Relaxed structures from a DFT study of RuO4 adsorbed on Ru(0001) precovered with 7.9 CO per nm²

They can include metastable forms and reference structures, such as a clean host or a free molecule. Learned potentials proposed many of the starting structures, and made any amorphous part.

A slab (C8O12Ru65), relaxed in rev-vdW-DF2 with the first 32 atoms held:
85
Lattice="10.8425 0 0 -5.4212 9.3898 0 0 0 22.5" pbc="T T F"
Ru 0 1.565 6
Ru 2.711 1.565 6
Ru 5.421 1.565 6
Ru 8.132 1.565 6
Ru -1.355 3.912 6
Ru 1.355 3.912 6
Ru 4.066 3.912 6
Ru 6.777 3.912 6
Ru -2.711 6.26 6
Ru 0 6.26 6
Ru 2.711 6.26 6
Ru 5.421 6.26 6
Ru -4.066 8.607 6
Ru -1.355 8.607 6
Ru 1.355 8.607 6
Ru 4.066 8.607 6
Ru 1.355 0.783 8.138
Ru 4.066 0.783 8.138
Ru 6.777 0.783 8.138
Ru 9.487 0.783 8.138
Ru 0 3.13 8.138
Ru 2.711 3.13 8.138
Ru 5.421 3.13 8.138
Ru 8.132 3.13 8.138
Ru -1.355 5.477 8.138
Ru 1.355 5.477 8.138
Ru 4.066 5.477 8.138
Ru 6.777 5.477 8.138
Ru -2.711 7.825 8.138
Ru 0 7.825 8.138
Ru 2.711 7.825 8.138
Ru 5.421 7.825 8.138
Ru 8.114 1.569 10.207
Ru 4.068 3.915 10.212
Ru 6.785 3.923 10.241
Ru -2.709 6.259 10.228
Ru 0.014 6.266 10.249
Ru -1.33 8.616 10.237
Ru 4.075 8.575 10.226
Ru 2.712 1.545 10.271
Ru 5.421 1.544 10.286
Ru 0.014 1.563 10.281
Ru -1.343 3.906 10.268
Ru 1.339 3.917 10.267
Ru 2.689 6.262 10.259
Ru 5.443 6.261 10.253
Ru -4.066 8.615 10.269
Ru 1.352 8.6 10.293
Ru 9.423 0.739 12.291
Ru 5.396 3.122 12.34
Ru 5.439 7.84 12.336
Ru 1.443 0.741 12.444
Ru 4.074 0.764 12.365
Ru 2.727 3.139 12.364
Ru 0.018 3.212 12.431
Ru 8.139 3.151 12.364
Ru 4.099 5.446 12.424
Ru 6.774 5.441 12.412
Ru -1.373 5.47 12.402
Ru 1.375 5.464 12.403
Ru -2.71 7.836 12.376
Ru 6.779 0.814 12.521
Ru -0.008 7.821 12.459
Ru 2.757 7.822 12.487
O 8.349 1.669 13.736
O 4.288 8.678 13.734
C 5.397 1.767 13.866
C -2.578 4.641 13.911
C -0.195 6.227 13.898
C 2.844 6.158 13.891
C 1.254 8.632 13.929
C 5.428 5.223 13.983
C 2.758 3.194 14.283
C -2.784 7.721 14.291
O 1.398 0.678 14.429
Ru -0.244 1.435 14.357
O -0.067 3.23 14.405
O 5.269 1.716 15.041
O -2.617 4.548 15.082
O -0.093 6.15 15.069
O 2.774 6.186 15.069
O 1.352 8.652 15.104
O 5.457 5.158 15.154
O 2.783 3.237 15.429
O -2.82 7.623 15.435

A slab (C8O12Ru65), relaxed in rev-vdW-DF2 with the first 32 atoms held:
85
Lattice="10.8425 0 0 -5.4212 9.3898 0 0 0 22.5" pbc="T T F"
Ru 0 1.565 6
Ru 2.711 1.565 6
Ru 5.421 1.565 6
Ru 8.132 1.565 6
Ru -1.355 3.912 6
Ru 1.355 3.912 6
Ru 4.066 3.912 6
Ru 6.777 3.912 6
Ru -2.711 6.26 6
Ru 0 6.26 6
Ru 2.711 6.26 6
Ru 5.421 6.26 6
Ru -4.066 8.607 6
Ru -1.355 8.607 6
Ru 1.355 8.607 6
Ru 4.066 8.607 6
Ru 1.355 0.783 8.138
Ru 4.066 0.783 8.138
Ru 6.777 0.783 8.138
Ru 9.487 0.783 8.138
Ru 0 3.13 8.138
Ru 2.711 3.13 8.138
Ru 5.421 3.13 8.138
Ru 8.132 3.13 8.138
Ru -1.355 5.477 8.138
Ru 1.355 5.477 8.138
Ru 4.066 5.477 8.138
Ru 6.777 5.477 8.138
Ru -2.711 7.825 8.138
Ru 0 7.825 8.138
Ru 2.711 7.825 8.138
Ru 5.421 7.825 8.138
Ru 2.705 1.55 10.244
Ru 5.413 1.564 10.233
Ru -1.338 3.908 10.246
Ru 1.366 3.905 10.245
Ru 4.07 3.921 10.245
Ru -2.686 6.249 10.242
Ru 2.721 6.257 10.229
Ru 1.351 8.589 10.237
Ru 8.145 1.547 10.27
Ru 0.001 1.567 10.298
Ru 6.767 3.912 10.257
Ru 0 6.264 10.265
Ru 5.422 6.258 10.273
Ru -4.046 8.617 10.259
Ru -1.338 8.602 10.252
Ru 4.057 8.616 10.269
Ru 1.383 0.771 12.324
Ru 6.781 5.487 12.339
Ru -0.008 7.833 12.347
Ru 9.491 0.739 12.432
Ru 4.035 0.76 12.409
Ru 6.735 0.81 12.376
Ru 0.137 3.09 12.404
Ru 2.744 3.136 12.356
Ru 5.487 3.093 12.382
Ru 8.043 3.166 12.406
Ru -1.395 5.389 12.358
Ru 1.314 5.47 12.396
Ru -2.663 7.769 12.431
Ru 2.717 7.794 12.433
Ru 5.459 7.883 12.399
Ru 4.107 5.496 12.466
O 6.769 2.279 13.749
C 1.434 8.648 13.822
C 5.425 4.918 13.898
O -2.244 4.379 14.002
C 3.369 6.702 14.024
C 2.928 3.435 14.245
C 0.715 5.586 14.206
C 5.771 8.307 14.24
C 4.023 0.749 14.311
C -2.333 7.346 14.256
O 9.136 0.874 14.392
O 0.417 2.784 14.352
Ru -1.374 2.65 14.458
O 5.669 4.842 15.047
O 1.202 8.638 14.984
O 3.37 6.669 15.197
O 0.433 5.639 15.324
O 3.011 3.586 15.383
O -2.172 7.113 15.375
O -4.932 8.545 15.36
O 4.031 0.752 15.462

A slab (C8O12Ru65), relaxed in rev-vdW-DF2 with the first 32 atoms held:
85
Lattice="10.8425 0 0 -5.4212 9.3898 0 0 0 22.5" pbc="T T F"
Ru 0 1.565 6
Ru 2.711 1.565 6
Ru 5.421 1.565 6
Ru 8.132 1.565 6
Ru -1.355 3.912 6
Ru 1.355 3.912 6
Ru 4.066 3.912 6
Ru 6.777 3.912 6
Ru -2.711 6.26 6
Ru 0 6.26 6
Ru 2.711 6.26 6
Ru 5.421 6.26 6
Ru -4.066 8.607 6
Ru -1.355 8.607 6
Ru 1.355 8.607 6
Ru 4.066 8.607 6
Ru 1.355 0.783 8.138
Ru 4.066 0.783 8.138
Ru 6.777 0.783 8.138
Ru 9.487 0.783 8.138
Ru 0 3.13 8.138
Ru 2.711 3.13 8.138
Ru 5.421 3.13 8.138
Ru 8.132 3.13 8.138
Ru -1.355 5.477 8.138
Ru 1.355 5.477 8.138
Ru 4.066 5.477 8.138
Ru 6.777 5.477 8.138
Ru -2.711 7.825 8.138
Ru 0 7.825 8.138
Ru 2.711 7.825 8.138
Ru 5.421 7.825 8.138
Ru 2.695 1.563 10.24
Ru 5.433 1.577 10.245
Ru 8.139 1.567 10.246
Ru -1.362 3.918 10.237
Ru -2.708 6.249 10.231
Ru 2.72 6.265 10.247
Ru 5.435 6.272 10.238
Ru -1.338 8.565 10.203
Ru 1.364 8.608 10.249
Ru 0.02 1.544 10.274
Ru 1.38 3.917 10.259
Ru 4.072 3.903 10.296
Ru 6.769 3.905 10.272
Ru 0.001 6.262 10.259
Ru -4.082 8.618 10.269
Ru 4.078 8.612 10.263
Ru 4.149 0.699 12.231
Ru 0.004 7.828 12.344
Ru 1.421 0.849 12.436
Ru 6.737 0.782 12.398
Ru 9.52 0.777 12.436
Ru -0.013 3.142 12.357
Ru 8.136 3.17 12.42
Ru -1.363 5.483 12.386
Ru 1.417 5.466 12.411
Ru 3.994 5.495 12.379
Ru 6.816 5.478 12.427
Ru -2.686 7.84 12.354
Ru 2.699 7.844 12.393
Ru 5.418 7.866 12.427
Ru 2.657 3.193 12.509
Ru 5.449 3.171 12.46
O 2.731 4.747 13.792
C -0.03 6.188 13.815
O 5.238 0.366 13.938
C 8.176 1.623 13.856
C 5.54 6.307 13.872
C 7.909 4.66 13.972
C 5.24 9.323 13.966
O 2.287 1.819 14.161
C -0.078 3.172 14.279
C 2.627 7.827 14.307
C -2.67 7.954 14.26
Ru 4.158 1.946 14.379
O 5.257 3.366 14.437
O 8.031 1.553 15.029
O -0.01 6.324 14.993
O 5.396 6.265 15.043
O 8.028 4.675 15.141
O 5.375 9.382 15.132
O -0.106 3.193 15.425
O -2.654 8.038 15.407
O 2.592 7.813 15.454

A slab (C8O12Ru65), relaxed in rev-vdW-DF2 with the first 32 atoms held:
85
Lattice="10.8425 0 0 -5.4212 9.3898 0 0 0 22.5" pbc="T T F"
Ru 0 1.565 6
Ru 2.711 1.565 6
Ru 5.421 1.565 6
Ru 8.132 1.565 6
Ru -1.355 3.912 6
Ru 1.355 3.912 6
Ru 4.066 3.912 6
Ru 6.777 3.912 6
Ru -2.711 6.26 6
Ru 0 6.26 6
Ru 2.711 6.26 6
Ru 5.421 6.26 6
Ru -4.066 8.607 6
Ru -1.355 8.607 6
Ru 1.355 8.607 6
Ru 4.066 8.607 6
Ru 1.355 0.783 8.138
Ru 4.066 0.783 8.138
Ru 6.777 0.783 8.138
Ru 9.487 0.783 8.138
Ru 0 3.13 8.138
Ru 2.711 3.13 8.138
Ru 5.421 3.13 8.138
Ru 8.132 3.13 8.138
Ru -1.355 5.477 8.138
Ru 1.355 5.477 8.138
Ru 4.066 5.477 8.138
Ru 6.777 5.477 8.138
Ru -2.711 7.825 8.138
Ru 0 7.825 8.138
Ru 2.711 7.825 8.138
Ru 5.421 7.825 8.138
Ru 0 1.565 10.249
Ru 2.714 1.551 10.223
Ru -1.344 3.908 10.244
Ru -2.701 6.249 10.247
Ru -4.053 8.605 10.25
Ru -1.351 8.609 10.23
Ru 8.148 1.543 10.251
Ru 5.432 1.568 10.272
Ru 1.339 3.91 10.257
Ru 4.087 3.914 10.251
Ru 6.785 3.919 10.251
Ru 0.006 6.238 10.264
Ru 2.708 6.253 10.257
Ru 5.438 6.257 10.275
Ru 1.366 8.604 10.287
Ru 4.064 8.616 10.251
Ru 5.434 3.114 12.343
Ru -0.017 7.819 12.333
Ru 1.406 0.774 12.426
Ru 4.049 0.773 12.379
Ru 9.475 0.773 12.384
Ru 2.728 3.117 12.352
Ru 8.127 3.099 12.379
Ru 0.005 3.151 12.427
Ru 1.331 5.433 12.373
Ru 4.152 5.415 12.401
Ru 6.723 5.45 12.375
Ru -1.306 5.471 12.442
Ru -2.682 7.844 12.431
Ru 5.448 7.842 12.372
Ru 6.78 0.771 12.46
Ru 2.702 7.831 12.475
O 2.742 6.145 13.616
C 5.316 1.56 13.832
O 4.159 8.417 13.827
C 0.144 1.624 13.861
C -2.313 6.469 13.946
C 1.297 8.589 13.852
C -0.114 4.683 13.96
O 5.478 5.283 14.045
C -2.893 9.292 13.971
C 8.068 3.116 14.291
C 2.769 3.245 14.268
Ru 5.131 6.999 14.804
O -0.035 1.533 15.027
O 5.323 1.717 15.007
O 1.168 8.418 15.018
O 0.029 4.705 15.127
O -2.447 6.376 15.112
O -2.774 9.37 15.138
O 8.033 3.146 15.439
O 2.788 3.349 15.411
O 5.869 7.547 16.179

A slab (C8O12Ru65), relaxed in rev-vdW-DF2 with the first 32 atoms held:
85
Lattice="10.8425 0 0 -5.4212 9.3898 0 0 0 22.5" pbc="T T F"
Ru 0 1.565 6
Ru 2.711 1.565 6
Ru 5.421 1.565 6
Ru 8.132 1.565 6
Ru -1.355 3.912 6
Ru 1.355 3.912 6
Ru 4.066 3.912 6
Ru 6.777 3.912 6
Ru -2.711 6.26 6
Ru 0 6.26 6
Ru 2.711 6.26 6
Ru 5.421 6.26 6
Ru -4.066 8.607 6
Ru -1.355 8.607 6
Ru 1.355 8.607 6
Ru 4.066 8.607 6
Ru 1.355 0.783 8.138
Ru 4.066 0.783 8.138
Ru 6.777 0.783 8.138
Ru 9.487 0.783 8.138
Ru 0 3.13 8.138
Ru 2.711 3.13 8.138
Ru 5.421 3.13 8.138
Ru 8.132 3.13 8.138
Ru -1.355 5.477 8.138
Ru 1.355 5.477 8.138
Ru 4.066 5.477 8.138
Ru 6.777 5.477 8.138
Ru -2.711 7.825 8.138
Ru 0 7.825 8.138
Ru 2.711 7.825 8.138
Ru 5.421 7.825 8.138
Ru 8.114 1.57 10.207
Ru 4.068 3.915 10.212
Ru 6.785 3.924 10.242
Ru -2.709 6.259 10.227
Ru 0.014 6.266 10.249
Ru -1.329 8.616 10.237
Ru 4.075 8.575 10.226
Ru 2.712 1.545 10.271
Ru 5.421 1.544 10.286
Ru 0.013 1.563 10.281
Ru -1.343 3.906 10.269
Ru 1.339 3.918 10.267
Ru 2.689 6.262 10.258
Ru 5.443 6.261 10.253
Ru -4.066 8.616 10.269
Ru 1.351 8.6 10.293
Ru 9.422 0.739 12.292
Ru 5.396 3.122 12.341
Ru 5.44 7.84 12.336
Ru 1.443 0.741 12.444
Ru 4.074 0.764 12.364
Ru 2.727 3.14 12.364
Ru 0.018 3.213 12.431
Ru 8.139 3.151 12.364
Ru 4.098 5.446 12.424
Ru 6.774 5.441 12.411
Ru -1.373 5.47 12.402
Ru 1.375 5.464 12.404
Ru -2.71 7.837 12.376
Ru 6.779 0.815 12.521
Ru -0.008 7.821 12.458
Ru 2.757 7.822 12.486
O 8.348 1.669 13.736
O 4.289 8.677 13.734
C 5.395 1.762 13.865
C -2.574 4.642 13.912
C -0.19 6.225 13.896
C 2.848 6.159 13.893
C 1.257 8.631 13.928
C 5.428 5.215 13.982
C 2.758 3.194 14.283
C -2.774 7.726 14.292
O 1.399 0.678 14.429
Ru -0.244 1.434 14.358
O -0.067 3.23 14.406
O 5.266 1.711 15.04
O -2.615 4.549 15.083
O -0.089 6.15 15.068
O 2.779 6.189 15.07
O 1.353 8.651 15.103
O 5.456 5.145 15.153
O 2.784 3.237 15.429
O -2.805 7.629 15.436

A slab (C8O12Ru65), relaxed in rev-vdW-DF2 with the first 32 atoms held:
85
Lattice="10.8425 0 0 -5.4212 9.3898 0 0 0 27.5" pbc="T T F"
Ru 0 1.565 6
Ru 2.711 1.565 6
Ru 5.421 1.565 6
Ru 8.132 1.565 6
Ru -1.355 3.912 6
Ru 1.355 3.912 6
Ru 4.066 3.912 6
Ru 6.777 3.912 6
Ru -2.711 6.26 6
Ru 0 6.26 6
Ru 2.711 6.26 6
Ru 5.421 6.26 6
Ru -4.066 8.607 6
Ru -1.355 8.607 6
Ru 1.355 8.607 6
Ru 4.066 8.607 6
Ru 1.355 0.783 8.138
Ru 4.066 0.783 8.138
Ru 6.777 0.783 8.138
Ru 9.487 0.783 8.138
Ru 0 3.13 8.138
Ru 2.711 3.13 8.138
Ru 5.421 3.13 8.138
Ru 8.132 3.13 8.138
Ru -1.355 5.477 8.138
Ru 1.355 5.477 8.138
Ru 4.066 5.477 8.138
Ru 6.777 5.477 8.138
Ru -2.711 7.825 8.138
Ru 0 7.825 8.138
Ru 2.711 7.825 8.138
Ru 5.421 7.825 8.138
Ru 2.716 1.539 10.267
Ru 8.138 1.547 10.25
Ru 0.011 1.571 10.264
Ru 5.423 1.571 10.268
Ru -1.334 3.903 10.259
Ru 1.362 3.908 10.26
Ru 4.073 3.907 10.261
Ru 6.766 3.902 10.261
Ru -2.705 6.233 10.254
Ru 2.717 6.241 10.256
Ru -0.003 6.268 10.264
Ru 5.441 6.269 10.262
Ru -4.076 8.604 10.262
Ru -1.334 8.604 10.26
Ru 1.359 8.595 10.252
Ru 4.076 8.594 10.253
Ru 1.358 0.756 12.313
Ru 4.067 0.76 12.314
Ru -0.002 3.119 12.318
Ru 5.427 3.12 12.318
Ru -1.355 5.489 12.309
Ru 6.782 5.486 12.312
Ru -0.012 7.812 12.315
Ru 5.437 7.812 12.319
Ru 6.739 0.785 12.426
Ru 9.533 0.786 12.424
Ru 2.71 3.059 12.436
Ru 8.136 3.155 12.428
Ru 1.314 5.46 12.422
Ru 4.111 5.46 12.422
Ru -2.708 7.813 12.444
Ru 2.713 7.805 12.401
C 6.301 0.946 14.268
C 9.917 0.932 14.278
C 2.688 2.597 14.279
C 8.127 3.564 14.281
C 4.413 5.244 14.283
C 0.895 5.272 14.266
C 2.696 7.81 14.303
C -2.66 7.889 14.34
O 6.056 1.046 15.396
O 10.136 1.029 15.41
O 2.672 2.333 15.406
O 8.128 3.792 15.416
O 0.662 5.147 15.394
O 4.573 5.096 15.419
O 2.687 7.815 15.457
O -2.619 7.95 15.493
O 6.803 5.963 17.396
O 7.38 3.525 18.573
Ru 6.49 4.96 18.729
O 4.835 4.593 18.786
O 6.945 5.755 20.156

A slab (C8O12Ru65), relaxed in rev-vdW-DF2 with the first 32 atoms held:
85
Lattice="10.8425 0 0 -5.4212 9.3898 0 0 0 27.5" pbc="T T F"
Ru 0 1.565 6
Ru 2.711 1.565 6
Ru 5.421 1.565 6
Ru 8.132 1.565 6
Ru -1.355 3.912 6
Ru 1.355 3.912 6
Ru 4.066 3.912 6
Ru 6.777 3.912 6
Ru -2.711 6.26 6
Ru 0 6.26 6
Ru 2.711 6.26 6
Ru 5.421 6.26 6
Ru -4.066 8.607 6
Ru -1.355 8.607 6
Ru 1.355 8.607 6
Ru 4.066 8.607 6
Ru 1.355 0.783 8.138
Ru 4.066 0.783 8.138
Ru 6.777 0.783 8.138
Ru 9.487 0.783 8.138
Ru 0 3.13 8.138
Ru 2.711 3.13 8.138
Ru 5.421 3.13 8.138
Ru 8.132 3.13 8.138
Ru -1.355 5.477 8.138
Ru 1.355 5.477 8.138
Ru 4.066 5.477 8.138
Ru 6.777 5.477 8.138
Ru -2.711 7.825 8.138
Ru 0 7.825 8.138
Ru 2.711 7.825 8.138
Ru 5.421 7.825 8.138
Ru 2.716 1.539 10.267
Ru 8.137 1.547 10.251
Ru 0.01 1.57 10.266
Ru 5.423 1.571 10.269
Ru -1.334 3.903 10.259
Ru 1.361 3.908 10.26
Ru 4.072 3.907 10.261
Ru 6.765 3.903 10.26
Ru -2.705 6.233 10.254
Ru 2.716 6.241 10.255
Ru -0.004 6.268 10.266
Ru 5.438 6.267 10.264
Ru -4.077 8.605 10.262
Ru -1.333 8.605 10.259
Ru 1.358 8.595 10.252
Ru 4.075 8.594 10.253
Ru 1.358 0.755 12.314
Ru 4.064 0.759 12.315
Ru -0.003 3.12 12.32
Ru 5.426 3.119 12.32
Ru -1.356 5.486 12.31
Ru 6.783 5.483 12.311
Ru -0.014 7.812 12.317
Ru 5.436 7.816 12.319
Ru 6.737 0.782 12.426
Ru 9.534 0.786 12.43
Ru 2.711 3.062 12.437
Ru 8.134 3.155 12.431
Ru 1.316 5.46 12.423
Ru 4.111 5.461 12.424
Ru -2.709 7.813 12.441
Ru 2.714 7.805 12.399
C 6.309 0.916 14.273
C 9.904 0.94 14.285
C 2.689 2.64 14.288
C 8.101 3.553 14.288
C 0.902 5.29 14.27
C 4.488 5.279 14.276
C -2.733 7.829 14.336
C 2.706 7.805 14.302
O 6.069 0.998 15.403
O 10.114 1.041 15.42
O 2.671 2.402 15.42
O 8.085 3.776 15.424
O 0.674 5.176 15.399
O 4.699 5.162 15.408
O -2.748 7.839 15.492
O 2.704 7.806 15.455
O 8.219 1.499 18.48
O -0.733 3.509 18.693
Ru 9.462 2.133 19.446
O -0.162 0.968 19.636
O 8.841 2.557 20.965
